Relaxed point defects in LuNb3O6 (R-3)

Each is one defect in a periodic cell, named by the atoms that it adds and removes. Nearby atoms may have rearranged, and its site needn't be the most stable one. Unless it was free, the lattice is the bulk crystal's, which may come from another functional.

One interstitial He atom (HeLu2Nb6O12), relaxed in r2SCAN with the lattice free:
21
Lattice="4.1921 -2.4199 -4.7364 -0.0004 -4.8406 4.7368 -8.3842 -4.8408 4.7367" pbc="T T T"
He 0.015 -4.745 -2.3
O 3.26 -3.655 -2.22
Nb 3.533 -5.609 -1.063
O -1.507 -6.014 -0.011
O 1.87 -5.432 -0.011
O -0.323 -2.799 -0.011
Lu 0.013 -4.748 0.748
Nb 2.519 -6.971 1.19
Nb -3.165 -5.807 1.19
O 0.69 -6.231 2.347
O -1.609 -4.593 2.347
O -2.556 -7.324 2.517
O -4.855 -5.686 2.517
Nb -1.001 -6.11 3.673
Nb -6.685 -4.946 3.673
Lu -4.178 -7.169 4.115
O -3.843 -9.118 4.875
O -6.035 -6.486 4.874
O -2.659 -5.903 4.874
Nb -7.698 -6.308 5.927
O -7.425 -8.262 7.083
